Relaxed point defects in Al2CTe (Pna21)

Each is one defect in a periodic cell, named by the atoms that it adds and removes. Nearby atoms may have rearranged, and its site needn't be the most stable one. Unless it was free, the lattice is the bulk crystal's, which may come from another functional.

One interstitial C atom (Al32C17Te16, charge -2), loosely relaxed in r2SCAN:
65
Lattice="-6.3739 -7.6435 6.1388 6.3739 -7.6435 6.1388 -6.3739 7.6435 6.1388" pbc="T T T"
Al 0.884 -2.464 2.727
Al -2.321 -1.384 2.673
C -0.426 -0.999 3.062
Al -3.491 -3.341 4.92
Al -0.299 -0.52 4.982
Al -4.167 -6.275 5.704
Al 2.259 -6.308 5.71
Al -4.151 1.401 5.661
C 0.408 -6.76 6.016
C -2.922 -4.828 6.006
C -6.063 -6.669 6.12
C 3.518 -4.816 6.12
Te -5.881 -2.874 6.106
Te 0.507 -2.849 6.148
Te -2.712 -0.968 6.096
C -6.02 0.944 6.141
C -2.862 2.855 6.094
Al -0.951 -5.277 6.172
Te -5.809 4.865 6.216
Al -6.172 -7.166 8.047
Al -0.038 -7.071 7.954
Al -2.835 -4.547 7.984
Al -2.964 3.287 8.032
C -1.099 -5.434 8.144
Al 3.411 -4.355 8.055
Al -6.072 0.503 8.061
Al 0.891 -10.051 8.762
Al -2.313 -9.04 8.837
Al -5.369 -2.52 8.763
Al 0.999 -2.279 8.793
Al -2.221 -1.461 8.762
Al -8.551 -1.391 8.771
C 2.778 -10.496 9.149
C -3.455 -2.982 9.118
C -6.654 -1.036 9.142
C -3.578 -10.531 9.207
C -0.406 -8.623 9.171
Te -3.818 -6.784 9.229
Te 2.597 -6.725 9.153
Te -6.901 -4.787 9.176
C -0.365 -0.888 9.17
Te -3.671 0.913 9.162
Te -6.899 2.86 9.19
Te -0.149 -4.44 9.662
Al -3.474 -10.964 11.132
Al -0.279 -8.149 11.091
Al -3.359 -3.379 11.055
Al -9.833 -3.277 11.101
Al -6.585 -0.559 11.052
Al -0.288 -0.5 11.104
Al -0.95 -12.834 11.882
Al -4.149 -6.282 11.883
Al -7.33 -5.188 11.856
Al -0.912 -5.185 12.07
Te -2.681 -8.586 12.243
C -6.059 -6.656 12.246
Te -5.851 -2.919 12.212
Te -2.672 -0.996 12.235
C -2.85 -4.837 12.28
Te -9.026 -0.93 12.252
Al -6.147 -7.058 14.173
Al -2.943 -4.356 14.198
C -3.487 -10.445 15.311
Te -3.698 -6.725 15.303
Te -6.892 -4.729 15.323

One interstitial C atom (Al32C17Te16, charge +1, atomic moments summing to 0.5 μB), loosely relaxed in r2SCAN:
65
Lattice="-6.3739 -7.6435 6.1388 6.3739 -7.6435 6.1388 -6.3739 7.6435 6.1388" pbc="T T T"
Al 0.919 -2.414 2.67
Al -2.24 -1.366 2.702
C -0.349 -0.967 3.125
Al -3.432 -3.336 4.981
Al -0.294 -0.52 5.052
Al 2.216 -6.259 5.73
Al -0.843 -5.184 5.735
Al -4.132 1.389 5.734
Al -3.72 -6.368 5.784
C 0.352 -6.695 6.127
C -2.716 -4.761 6.145
C 3.337 -4.7 6.119
Te -5.872 -2.94 6.129
Te 0.461 -2.848 6.127
Te -2.751 -0.938 6.092
C -6.018 0.967 6.13
C -2.856 2.853 6.121
Te -5.871 4.817 6.123
C -5.51 -6.69 6.517
Al 3.372 -4.333 8.048
Al -2.968 3.303 8.044
Al 0.267 -7.135 8.058
Al -2.883 -4.356 8.071
Al -6.104 0.51 8.053
Al -5.954 -7.05 8.418
Al -2.324 -1.418 8.705
Al 0.966 -10.075 8.823
Al -2.222 -9.06 8.849
Al -5.452 -2.465 8.813
Al 0.926 -2.481 8.762
Al -8.628 -1.389 8.824
C -0.417 -1.057 9.02
C -3.564 -10.478 9.174
C 2.86 -10.494 9.206
C -0.329 -8.629 9.211
Te 2.684 -6.702 9.193
Te -0.477 -4.777 9.218
Te -6.936 -4.739 9.207
C -3.555 -2.881 9.187
C -6.719 -0.985 9.185
Te -3.681 0.931 9.209
Te -6.853 2.876 9.187
Te -3.543 -6.696 9.321
Al -0.462 -0.705 10.895
Al -3.572 -10.855 11.106
Al -0.245 -8.181 11.138
Al -9.847 -3.311 11.111
Al -3.43 -3.325 11.121
Al -6.58 -0.548 11.111
Al -1.231 -12.626 11.728
C -0.189 -14.288 11.849
Al -4.093 -6.26 11.945
Al -7.317 -5.183 11.902
Al -0.918 -5.208 11.9
Te -2.668 -8.584 12.305
C -6.018 -6.649 12.272
C -2.808 -4.791 12.293
Te -5.816 -2.887 12.276
Te -8.924 -1.051 12.304
Te -2.704 -0.936 12.297
Al -6.147 -7.13 14.18
Al -2.903 -4.338 14.211
C -3.557 -10.483 15.336
Te -6.892 -4.738 15.287
Te -3.723 -6.721 15.384

One interstitial C atom (Al32C17Te16, charge -1, atomic moments summing to 0.5 μB), relaxed in r2SCAN:
65
Lattice="-6.3739 -7.6435 6.1388 6.3739 -7.6435 6.1388 -6.3739 7.6435 6.1388" pbc="T T T"
Al 0.895 -2.466 2.715
Al -2.29 -1.36 2.663
C -0.382 -0.98 3.059
Al -3.499 -3.307 4.905
Al -0.293 -0.526 4.987
Al -4.177 -6.267 5.676
Al 2.262 -6.3 5.719
Al -4.142 1.384 5.685
C 0.396 -6.739 6.037
C -2.942 -4.807 5.981
C -6.058 -6.667 6.115
Al -1.014 -5.31 6.077
C 3.521 -4.813 6.121
Te -5.882 -2.873 6.11
Te -2.714 -0.954 6.101
C -2.855 2.849 6.097
Te 0.478 -2.904 6.163
C -6.017 0.927 6.151
Te -5.827 4.848 6.194
Al -2.861 -4.472 7.929
Al -6.146 -7.138 8.042
Al -0.004 -7.128 7.958
Al -2.959 3.284 8.033
Al 3.408 -4.357 8.054
Al -6.073 0.497 8.073
C -1.143 -5.51 8.163
Al 0.903 -10.065 8.762
Al -2.3 -9.06 8.839
Al -5.381 -2.507 8.77
Al 0.982 -2.282 8.784
Al -8.571 -1.395 8.782
Al -2.223 -1.433 8.765
C 2.799 -10.472 9.139
C -3.456 -2.958 9.113
C -3.575 -10.532 9.206
C -0.399 -8.641 9.181
Te -3.732 -6.745 9.213
Te 2.586 -6.722 9.155
Te -6.906 -4.781 9.178
C -6.671 -1.029 9.159
C -0.362 -0.884 9.168
Te -3.652 0.915 9.175
Te -6.915 2.861 9.211
Te -0.167 -4.478 9.67
Al -3.478 -10.971 11.13
Al -0.283 -8.167 11.104
Al -3.364 -3.367 11.055
Al -9.823 -3.282 11.107
Al -6.605 -0.554 11.07
Al -0.291 -0.495 11.101
Al -0.949 -12.833 11.881
Al -4.132 -6.276 11.889
Al -7.322 -5.193 11.857
Al -0.908 -5.209 12.114
C -6.042 -6.662 12.24
Te -5.836 -2.907 12.214
Te -2.681 -0.988 12.231
Te -2.698 -8.599 12.258
C -2.84 -4.824 12.279
Te -9.041 -0.932 12.263
Al -6.135 -7.055 14.17
Al -2.939 -4.34 14.195
C -3.511 -10.455 15.315
Te -3.687 -6.726 15.297
Te -6.897 -4.736 15.326

One interstitial Te atom (Al32C16Te17, charge -2), loosely relaxed in r2SCAN:
65
Lattice="-6.3739 -7.6435 6.1388 6.3739 -7.6435 6.1388 -6.3739 7.6435 6.1388" pbc="T T T"
Al -2.329 -1.495 2.537
Al 0.94 -2.458 2.742
C -0.512 -1.096 3.007
Al -3.494 -3.228 4.781
Al -0.173 -0.555 4.913
Al -4.161 1.467 5.561
Al -4.126 -6.234 5.734
Al 2.277 -6.251 5.768
Al -0.983 -5.169 5.921
C -2.918 -4.697 5.861
C -6.025 -6.664 6.11
C 0.385 -6.618 6.145
Te -5.867 -2.86 6.144
Te -2.679 -0.95 6.082
C -6.019 0.962 6.1
C -2.826 2.845 6.082
C 3.571 -4.803 6.151
Te 0.519 -2.88 6.161
Te -5.852 4.852 6.251
Al -3.202 -3.936 7.652
Al -6.232 -7.255 7.988
Al -6.075 0.583 8.04
Al -2.933 3.207 8.012
Al 0.227 -7.094 8.071
Al 3.51 -4.313 8.071
Al 0.882 -10.116 8.711
Al -2.247 -9.165 8.812
Te -2.014 -5.784 8.776
Al 1.07 -2.271 8.764
Al -8.519 -1.306 8.825
Al -2.236 -1.327 8.767
Al -5.459 -2.354 8.85
C 2.748 -10.543 9.024
Te 2.862 -6.854 9.108
C -3.565 -2.727 9.149
C -3.527 -10.653 9.194
C -0.342 -8.663 9.185
Te -6.782 -4.79 9.162
C -6.67 -0.875 9.231
C -0.34 -0.939 9.178
Te -3.671 0.941 9.2
Te -6.9 2.861 9.238
Te -4.203 -7.515 9.644
Te 0.594 -4.656 9.658
Al -3.455 -3.31 11.037
Al -3.431 -10.988 11.13
Al -0.269 -8.163 11.099
Al -9.919 -3.359 11.062
Al -0.246 -0.523 11.11
Al -6.638 -0.447 11.16
Al -7.325 -5.22 11.838
Al -0.949 -5.232 11.756
Al -0.914 -12.833 11.892
Al -4.14 -6.265 11.977
C -2.835 -4.783 12.194
Te -5.89 -2.881 12.198
Te -2.703 -0.956 12.162
Te -2.618 -8.611 12.331
C -6.066 -6.662 12.287
Te -9.072 -0.912 12.296
Al -2.901 -4.383 14.128
Al -6.157 -7.075 14.193
C -3.393 -10.391 15.311
Te -3.71 -6.718 15.305
Te -6.881 -4.765 15.358

One interstitial Te atom (Al32C16Te17, charge -1, atomic moments summing to 0.4 μB), loosely relaxed in r2SCAN:
65
Lattice="-6.3739 -7.6435 6.1388 6.3739 -7.6435 6.1388 -6.3739 7.6435 6.1388" pbc="T T T"
Al 0.932 -2.497 2.637
Al -2.243 -1.656 2.675
C -0.395 -1.112 3.043
Al -3.508 -3.356 4.97
Al -0.347 -0.573 4.955
Al -4.143 1.462 5.508
Al -4.194 -6.312 5.754
Al 2.284 -6.252 5.807
Al -0.966 -5.214 5.817
C -2.854 2.878 6.05
C -6.11 -6.7 6.091
C -2.905 -4.839 6.1
C 3.541 -4.758 6.111
Te -5.907 -2.884 6.138
Te 0.49 -2.854 6.133
Te -2.744 -0.994 6.133
C -5.987 0.983 6.084
Te -5.885 4.764 6.096
C 0.379 -6.648 6.156
Al -6.408 -7.224 7.987
Al -3.309 -4.337 7.958
Al -5.988 0.581 8.023
Al -2.943 3.277 7.989
Al 0.335 -7.222 8.059
Al 1.082 -2.117 8.741
Al -8.499 -1.18 8.748
Al 0.924 -10.157 8.797
Al -2.278 -9.042 8.809
Al -5.495 -2.411 8.838
Al -2.291 -1.422 8.764
Te 2.945 -7.053 9.116
C 2.774 -10.655 9.191
C -3.543 -10.533 9.152
C -0.339 -8.705 9.18
Te -4.075 -6.832 9.165
Te -6.936 -4.739 9.163
Te 1.12 -4.635 9.234
C -3.605 -2.846 9.19
C -6.638 -0.859 9.186
C -0.415 -0.925 9.156
Te -3.64 0.959 9.213
Te -6.904 2.853 9.205
Te -1.443 -5.554 9.304
Al -3.471 -10.951 11.085
Al -0.246 -8.152 11.081
Al -3.498 -3.334 11.112
Al -9.81 -3.232 11.06
Al -6.603 -0.47 11.123
Al -0.338 -0.538 11.087
Al -7.355 -5.211 11.805
Al -0.958 -12.841 11.853
Al -4.215 -6.278 11.863
Al -1.005 -5.262 11.953
Te -2.678 -8.534 12.195
C -6.111 -6.691 12.222
Te -5.906 -2.884 12.231
Te -2.712 -1.024 12.245
C -2.915 -4.831 12.274
Te -9.039 -0.89 12.278
Al -2.904 -11.8 14.144
Al -6.232 -7.072 14.15
Al -3.01 -4.458 14.198
C -3.379 -10.214 15.297
Te -3.761 -6.725 15.33
Te -6.904 -4.765 15.315

One interstitial Al atom (Al33C16Te16, charge +3), loosely relaxed in r2SCAN:
65
Lattice="-6.3739 -7.6435 6.1388 6.3739 -7.6435 6.1388 -6.3739 7.6435 6.1388" pbc="T T T"
Al 0.959 -2.392 2.643
Al -2.233 -1.416 2.684
C -0.34 -0.955 3.039
Al -3.525 4.17 4.917
Al -3.426 -3.32 5.017
Al -0.262 -0.481 4.958
Al -0.758 -4.902 5.473
Al -4.229 -6.247 5.628
Al 2.184 -6.266 5.801
Al -4.124 1.33 5.806
C -6.072 -6.666 6.104
C 3.484 -4.806 6.127
Te 0.567 -2.769 6.148
C -6.027 0.951 6.133
C -2.842 2.807 6.139
Te -5.884 4.756 6.091
C 0.139 -6.626 6.211
C -2.724 -4.898 6.171
Te -5.837 -2.94 6.155
Te -2.664 -0.977 6.156
Al -1.783 -6.461 7.085
Al -6.153 -7.107 8.022
Al 3.452 -4.325 8.038
Al -6.12 0.474 8.046
Al -2.962 -4.224 8.097
Al -2.949 3.279 8.059
Al 0.471 -7.195 8.193
Al 0.917 -2.411 8.85
Al -8.646 -1.403 8.818
Al 0.943 -10.152 8.855
Al -2.206 -9.099 8.871
Al -5.472 -2.45 8.853
Al -2.277 -1.337 8.852
Te -6.83 2.917 9.066
C -3.539 -10.498 9.186
C 2.856 -10.524 9.23
C -0.319 -8.654 9.226
Te -3.676 -6.701 9.161
Te 2.779 -6.688 9.245
Te -6.885 -4.771 9.215
Te -0.522 -4.786 9.205
C -3.564 -2.795 9.24
C -6.757 -0.983 9.201
C -0.371 -0.959 9.191
Te -3.751 0.943 9.259
Al -3.444 -10.946 11.114
Al -6.675 -0.562 11.116
Al -0.302 -0.52 11.112
Al -0.237 -8.204 11.161
Al -3.462 -3.287 11.156
Al -0.991 -12.858 11.868
Al -7.304 -5.192 11.892
Al -0.946 -5.237 11.894
Al -4.104 -6.259 11.954
Te -2.67 -8.601 12.269
C -6.011 -6.655 12.251
C -2.835 -4.79 12.267
Te -5.878 -2.856 12.303
Te -9.152 -1.011 12.257
Te -2.725 -0.931 12.306
Al -6.139 -7.115 14.181
Al -2.942 -4.344 14.187
C -3.561 -10.503 15.333
Te -3.688 -6.706 15.325
Te -6.913 -4.783 15.342

One interstitial Al atom (Al33C16Te16, charge +2, atomic moments summing to 0.4 μB), loosely relaxed in r2SCAN:
65
Lattice="-6.3739 -7.6435 6.1388 6.3739 -7.6435 6.1388 -6.3739 7.6435 6.1388" pbc="T T T"
Al 0.971 -2.384 2.637
Al -2.24 -1.417 2.686
C -0.348 -0.964 3.041
Al -3.517 4.194 4.92
Al -3.42 -3.336 5.021
Al -0.266 -0.477 4.958
Al -0.735 -4.904 5.465
Al -4.219 -6.257 5.641
Al 2.189 -6.267 5.772
Al -4.12 1.332 5.792
C -6.069 -6.666 6.118
C 3.487 -4.808 6.122
C -6.026 0.954 6.128
C -2.845 2.812 6.137
Te -5.889 4.761 6.106
C 0.192 -6.612 6.171
C -2.712 -4.909 6.172
Te -5.841 -2.946 6.17
Te 0.569 -2.755 6.155
Te -2.663 -0.987 6.151
Al -1.762 -6.489 7.066
Al -6.151 -7.105 8.042
Al 3.434 -4.337 8.036
Al -6.112 0.476 8.043
Al -2.965 -4.266 8.122
Al -2.942 3.288 8.06
Al 0.401 -7.167 8.186
Al -8.644 -1.41 8.817
Al -2.274 -1.343 8.846
Al 0.947 -10.141 8.862
Al -2.229 -9.046 8.861
Al -5.466 -2.451 8.856
Al 0.908 -2.414 8.87
Te -6.819 2.914 9.056
C -3.53 -10.494 9.19
C 2.859 -10.531 9.232
C -0.319 -8.665 9.234
Te -3.73 -6.697 9.207
Te 2.757 -6.699 9.242
Te -6.896 -4.759 9.21
Te -0.497 -4.755 9.207
C -3.559 -2.799 9.238
C -6.752 -0.982 9.199
C -0.374 -0.951 9.201
Te -3.733 0.946 9.232
Al -3.441 -10.947 11.112
Al -6.66 -0.546 11.114
Al -0.308 -0.518 11.124
Al -0.234 -8.209 11.159
Al -3.461 -3.288 11.155
Al -0.986 -12.857 11.874
Al -4.123 -6.261 11.927
Al -7.31 -5.192 11.892
Al -0.945 -5.233 11.877
Te -2.66 -8.604 12.276
C -6.025 -6.655 12.266
C -2.839 -4.799 12.263
Te -5.877 -2.858 12.309
Te -9.165 -1.05 12.251
Te -2.727 -0.936 12.305
Al -6.148 -7.109 14.193
Al -2.938 -4.351 14.185
C -3.566 -10.507 15.322
Te -3.693 -6.709 15.326
Te -6.901 -4.774 15.343

C in place of one Te atom (Al32C17Te15, charge -2), relaxed in r2SCAN:
64
Lattice="-6.3739 -7.6435 6.1388 6.3739 -7.6435 6.1388 -6.3739 7.6435 6.1388" pbc="T T T"
Al 0.922 -2.433 2.657
Al -2.307 -1.421 2.759
C -0.377 -0.975 3.046
Al -0.269 -0.526 4.979
Al -3.934 -3.255 5.195
Al -0.973 -5.198 5.738
Al -4.1 -6.262 5.777
Al 2.349 -6.196 5.801
Al -4.116 1.359 5.758
C 0.383 -6.668 6.121
C -6.01 -6.534 6.135
C -2.886 -4.758 6.111
C 3.672 -4.695 6.137
C -5.77 -2.864 6.106
Te 0.491 -2.882 6.148
Te -2.684 -0.926 6.117
C -5.999 0.834 6.11
C -2.834 2.855 6.13
Te -5.885 4.771 6.117
Al -6.156 -7.091 8.039
Al -2.934 -4.354 8.027
Al -6.105 0.51 8.042
Al 0.257 -7.19 8.086
Al 3.471 -4.311 8.061
Al -2.92 3.301 8.069
Al -5.475 -2.487 8.179
Al 0.907 -10.131 8.782
Al -8.622 -1.383 8.79
Al -2.286 -1.383 8.789
Al -2.222 -9.037 8.882
Al 0.919 -2.425 8.853
C -3.604 -2.844 9.071
C -6.696 -1.037 9.086
C -3.552 -10.487 9.2
Te -3.705 -6.722 9.216
Te 2.667 -6.691 9.192
Te -6.858 -4.753 9.18
Te -0.509 -4.792 9.211
C -0.379 -0.951 9.211
Te -3.702 0.961 9.241
Te -6.904 2.877 9.196
C 2.761 -10.515 9.285
C -0.324 -8.688 9.281
Al -3.485 -3.31 11.02
Al -6.541 -0.541 11.028
Al -3.433 -10.914 11.141
Al -9.824 -3.277 11.15
Al -0.297 -0.374 11.134
Al -0.027 -8.677 11.355
Al -4.104 -6.27 11.888
Al -0.936 -5.344 11.862
Al -7.298 -5.188 11.887
Al -0.592 -12.31 12.039
C -2.831 -4.778 12.248
Te -5.846 -2.878 12.222
Te -2.649 -8.596 12.274
C -6.018 -6.672 12.258
Te -2.672 -0.951 12.281
Te -8.977 -0.929 12.28
Al -6.129 -7.107 14.196
Al -2.964 -4.319 14.214
Te -3.701 -6.706 15.337
Te -6.879 -4.756 15.343
C -3.546 -10.481 15.357

C in place of one Al atom (Al31C17Te16, charge +1), loosely relaxed in r2SCAN:
64
Lattice="-6.3739 -7.6435 6.1388 6.3739 -7.6435 6.1388 -6.3739 7.6435 6.1388" pbc="T T T"
Al 0.952 -2.456 2.663
Al -2.227 -1.372 2.719
C -0.302 -0.96 3.057
Al 0.031 -0.423 4.942
Al -3.403 -3.269 5.017
Al 2.247 -6.304 5.732
Al -0.943 -5.188 5.737
Al -4.124 1.363 5.726
Al -4.098 -6.278 5.813
C -6.013 -6.697 6.104
C 0.333 -6.659 6.115
C 3.555 -4.867 6.111
C -2.823 -4.787 6.119
Te -5.795 -2.881 6.115
Te 0.532 -2.844 6.118
Te -2.485 -0.834 6.111
C -6.051 0.934 6.11
C -2.826 2.84 6.111
Te -5.929 4.678 6.131
Al -6.042 -7.138 8.029
Al 0.221 -7.132 8.049
Al -2.96 -4.39 8.049
Al 3.438 -4.384 8.033
Al -6.13 0.488 8.036
Al -2.941 3.284 8.042
Al -8.612 -1.466 8.728
Al -2.291 -9.02 8.803
Al 0.938 -2.459 8.804
Al -5.45 -2.432 8.781
Al -2.24 -1.369 8.793
Al 0.924 -10.053 8.861
Te -6.912 2.873 9.147
C -3.538 -10.527 9.188
C 2.827 -10.468 9.223
C -0.385 -8.623 9.188
Te -3.682 -6.736 9.172
Te 2.661 -6.719 9.185
Te -6.866 -4.784 9.194
Te -0.565 -4.777 9.233
C -3.546 -2.847 9.157
C -6.741 -0.989 9.178
C -0.322 -0.965 9.168
Te -3.714 0.933 9.193
Al -3.392 -10.976 11.124
Al -0.314 -8.221 11.128
Al -9.837 -3.321 11.095
Al -3.616 -3.279 11.069
Al -0.242 -0.553 11.117
Al -6.693 -0.486 11.088
Al -7.279 -5.013 11.847
Al -0.917 -12.888 11.878
Al -1.03 -5.32 11.86
C -4.405 -5.763 12.235
Te -9.099 -0.987 12.249
Te -2.683 -8.671 12.25
C -5.6 -6.401 12.286
C -3.289 -5.002 12.299
Te -5.903 -2.765 12.293
Te -2.659 -1.046 12.28
Al -5.963 -7.062 14.319
Al -3.036 -4.406 14.345
C -3.55 -10.535 15.313
Te -6.881 -4.759 15.317
Te -3.618 -6.752 15.418

Te in place of one C atom (Al32C15Te17, charge +2), relaxed in r2SCAN:
64
Lattice="-6.3739 -7.6435 6.1388 6.3739 -7.6435 6.1388 -6.3739 7.6435 6.1388" pbc="T T T"
Al 0.899 -2.45 2.714
Al -2.274 -1.381 2.726
C -0.406 -1.066 3.242
Al -3.396 -3.285 4.959
Al -0.339 -0.571 5.152
Al -3.501 -6.269 5.556
Al 2.253 -6.25 5.704
Al -0.764 -5.144 5.73
Al -4.145 1.419 5.732
Te -5.971 -6.666 6.14
C 0.386 -6.689 6.114
C -2.632 -4.678 6.119
C 3.375 -4.687 6.11
Te -5.819 -2.83 6.134
Te -2.783 -0.914 6.117
C -6.021 0.971 6.123
C -2.856 2.867 6.127
Te 0.507 -2.847 6.166
Te -5.858 4.683 6.164
Al 0.27 -7.132 8.039
Al -2.87 -4.335 8.049
Al 3.379 -4.339 8.049
Al -6.103 0.511 8.042
Al -2.977 3.311 8.045
Al -6.089 -7.092 8.683
Al -2.337 -1.408 8.7
Al 0.948 -10.062 8.797
Al -2.243 -9.035 8.845
Al 0.938 -2.506 8.773
Al -5.44 -2.443 8.832
Al -8.609 -1.406 8.789
C -0.42 -1.086 9.037
C -3.569 -10.467 9.169
C 2.833 -10.5 9.187
C -0.345 -8.617 9.189
Te 2.681 -6.699 9.189
Te -0.49 -4.798 9.216
C -3.553 -2.876 9.179
C -6.718 -0.981 9.183
Te -3.682 0.942 9.2
Te -6.86 2.863 9.185
Te -3.603 -6.678 9.261
Te -6.95 -4.7 9.256
Al -0.515 -1.005 10.933
Al -3.572 -10.833 11.101
Al -0.237 -8.147 11.107
Al -9.824 -3.309 11.101
Al -3.461 -3.334 11.104
Al -6.584 -0.536 11.106
Al -1.189 -12.363 11.683
Al -4.116 -6.261 11.931
Al -7.322 -5.182 11.932
Al -0.945 -5.238 11.887
Te -2.655 -8.575 12.264
C -6.034 -6.661 12.298
C -2.829 -4.792 12.264
Te -5.844 -2.892 12.275
Te -8.97 -0.999 12.293
Te -2.737 -0.959 12.304
Al -6.152 -7.146 14.213
Al -2.906 -4.318 14.174
C -3.544 -10.483 15.333
Te -3.666 -6.725 15.258
Te -6.892 -4.729 15.272

Te in place of one Al atom (Al31C16Te17, charge +3), relaxed in r2SCAN:
64
Lattice="-6.3739 -7.6435 6.1388 6.3739 -7.6435 6.1388 -6.3739 7.6435 6.1388" pbc="T T T"
Al -2.273 -1.347 2.642
Al 0.92 -2.439 2.68
C -0.371 -0.972 3.038
Al -3.328 -3.231 4.921
Al -0.325 -0.564 4.956
Al -4.144 -6.237 5.72
Al -0.944 -5.144 5.741
Al 2.216 -6.301 5.752
Al -4.097 1.417 5.762
C -6.024 -6.687 6.118
C 0.306 -6.627 6.117
C 3.512 -4.875 6.145
C -2.898 -4.712 6.122
Te 0.594 -2.802 6.137
C -5.994 1.008 6.142
C -2.852 2.885 6.128
Te -6.025 -2.881 6.215
Te -2.681 -0.921 6.167
Te -5.905 4.773 6.15
Al -6.172 -7.127 8.036
Al 0.254 -7.099 8.02
Al -2.948 3.291 8.049
Al 3.415 -4.367 8.066
Al -2.932 -4.259 8.051
Al -6.113 0.531 8.077
Al 0.939 -10.087 8.791
Al -2.223 -9.103 8.82
Al 0.926 -2.42 8.835
Al -5.477 -2.423 8.903
Al -8.615 -1.426 8.942
Al -2.282 -1.355 8.857
C -0.331 -8.613 9.141
Te -3.663 -6.739 9.1
C -3.557 -10.512 9.187
C 2.832 -10.467 9.177
Te 2.654 -6.7 9.221
Te -6.884 -4.774 9.21
Te -0.525 -4.746 9.175
C -3.572 -2.822 9.198
C -0.378 -0.976 9.211
C -6.734 -0.947 9.237
Te -3.711 0.95 9.207
Te -6.888 2.89 9.207
Al -0.084 -7.987 10.964
Al -3.443 -11.084 11.069
Al -9.872 -3.295 11.134
Al -3.483 -3.234 11.115
Al -6.656 -0.486 11.146
Al -0.276 -0.536 11.13
Al -7.354 -5.114 11.842
Al -0.987 -12.937 11.875
Te -4.026 -6.487 11.924
Al -0.863 -5.162 11.859
Te -2.135 -9.075 12.304
C -6.137 -6.658 12.271
C -2.803 -4.729 12.261
Te -5.88 -2.88 12.274
Te -9.078 -0.924 12.304
Te -2.699 -0.94 12.27
Al -2.909 -4.333 14.241
Al -6.179 -7.104 14.262
Te -3.692 -6.734 15.267
C -3.56 -10.504 15.351
Te -6.891 -4.749 15.363

Te in place of one Al atom (Al31C16Te17, charge +1), relaxed in r2SCAN:
64
Lattice="-6.3739 -7.6435 6.1388 6.3739 -7.6435 6.1388 -6.3739 7.6435 6.1388" pbc="T T T"
Al 0.919 -2.441 2.689
Al -2.274 -1.349 2.684
C -0.363 -0.964 3.04
Al -3.395 -3.309 4.997
Al -0.32 -0.555 4.962
Al -4.106 -6.258 5.745
Al -4.144 1.382 5.739
Al 2.252 -6.307 5.761
Al -0.903 -5.215 5.76
C -6.011 -6.666 6.12
C 0.355 -6.685 6.133
C 3.536 -4.871 6.13
C -2.796 -4.814 6.129
Te -5.756 -2.893 6.122
Te 0.525 -2.86 6.124
C -6.041 0.965 6.122
C -2.903 2.875 6.118
Te -2.665 -0.928 6.153
Te -5.892 4.784 6.15
Al -6.158 -7.11 8.042
Al -2.905 -4.291 8.036
Al 3.426 -4.332 8.035
Al -2.968 3.293 8.042
Al 0.258 -7.134 8.055
Al -6.134 0.516 8.052
Al 0.942 -10.081 8.833
Al -2.235 -9.089 8.85
Al -5.447 -2.421 8.8
Al 0.923 -2.418 8.806
Al -8.614 -1.439 8.808
Al -2.27 -1.355 8.827
Te -3.676 -6.715 9.141
C -3.564 -10.515 9.189
C 2.84 -10.461 9.222
C -0.348 -8.625 9.192
Te 2.672 -6.691 9.208
Te -0.513 -4.757 9.186
Te -6.889 -4.746 9.186
C -3.549 -2.824 9.175
C -6.734 -0.969 9.208
C -0.372 -0.969 9.21
Te -3.713 0.943 9.196
Te -6.879 2.877 9.212
Al -3.435 -11.051 11.094
Al -0.213 -8.2 11.121
Al -9.879 -3.283 11.123
Al -3.458 -3.177 11.101
Al -6.636 -0.522 11.129
Al -0.273 -0.512 11.131
Al -7.405 -5.119 11.832
Al -0.928 -12.844 11.897
Al -0.862 -5.162 11.854
Te -4.051 -6.347 11.988
Te -2.437 -8.995 12.298
C -6.217 -6.645 12.274
C -2.748 -4.587 12.271
Te -5.87 -2.889 12.278
Te -9.052 -0.947 12.301
Te -2.688 -0.913 12.29
Al -6.207 -7.089 14.249
Al -2.878 -4.266 14.241
Te -3.7 -6.701 15.247
C -3.569 -10.498 15.343
Te -6.908 -4.74 15.351

Te in place of one Al atom (Al31C16Te17, charge +2, atomic moments summing to 0.6 μB), relaxed in r2SCAN:
64
Lattice="-6.3739 -7.6435 6.1388 6.3739 -7.6435 6.1388 -6.3739 7.6435 6.1388" pbc="T T T"
Al 0.917 -2.44 2.683
Al -2.275 -1.355 2.67
C -0.368 -0.967 3.04
Al -3.409 -3.274 4.979
Al -0.334 -0.566 4.961
Al -4.123 -6.245 5.736
Al -0.923 -5.186 5.747
Al -4.119 1.396 5.747
Al 2.239 -6.298 5.763
C -6.02 -6.668 6.118
C 0.335 -6.66 6.128
C 3.529 -4.857 6.139
C -2.834 -4.771 6.125
Te 0.553 -2.838 6.136
C -6.016 0.982 6.129
C -2.875 2.877 6.121
Te -5.852 -2.88 6.151
Te -2.678 -0.919 6.157
Te -5.899 4.777 6.153
Al -6.172 -7.117 8.037
Al 0.259 -7.118 8.043
Al -2.91 -4.273 8.039
Al -2.96 3.287 8.045
Al 3.423 -4.349 8.055
Al -6.12 0.522 8.061
Al 0.942 -10.087 8.81
Al -2.221 -9.106 8.832
Al -5.457 -2.422 8.832
Al 0.923 -2.421 8.825
Al -2.274 -1.354 8.841
Al -8.618 -1.424 8.883
Te -3.663 -6.735 9.106
C -3.562 -10.514 9.185
C 2.834 -10.47 9.207
C -0.336 -8.621 9.171
Te 2.67 -6.696 9.216
Te -6.882 -4.756 9.187
Te -0.515 -4.752 9.181
C -3.557 -2.824 9.186
C -6.732 -0.96 9.218
C -0.373 -0.972 9.212
Te -3.713 0.947 9.212
Te -6.872 2.881 9.205
Al -3.453 -11.062 11.08
Al -0.148 -8.124 11.062
Al -9.877 -3.289 11.131
Al -3.47 -3.207 11.109
Al -6.639 -0.507 11.136
Al -0.275 -0.519 11.132
Al -7.376 -5.113 11.83
Al -0.949 -12.867 11.886
Te -4.049 -6.412 11.934
Al -0.859 -5.169 11.853
Te -2.344 -8.982 12.301
C -6.174 -6.656 12.269
C -2.775 -4.669 12.268
Te -5.869 -2.883 12.28
Te -9.061 -0.937 12.303
Te -2.691 -0.931 12.281
Al -2.892 -4.306 14.249
Al -6.194 -7.094 14.257
C -3.564 -10.499 15.349
Te -3.701 -6.716 15.265
Te -6.903 -4.745 15.348
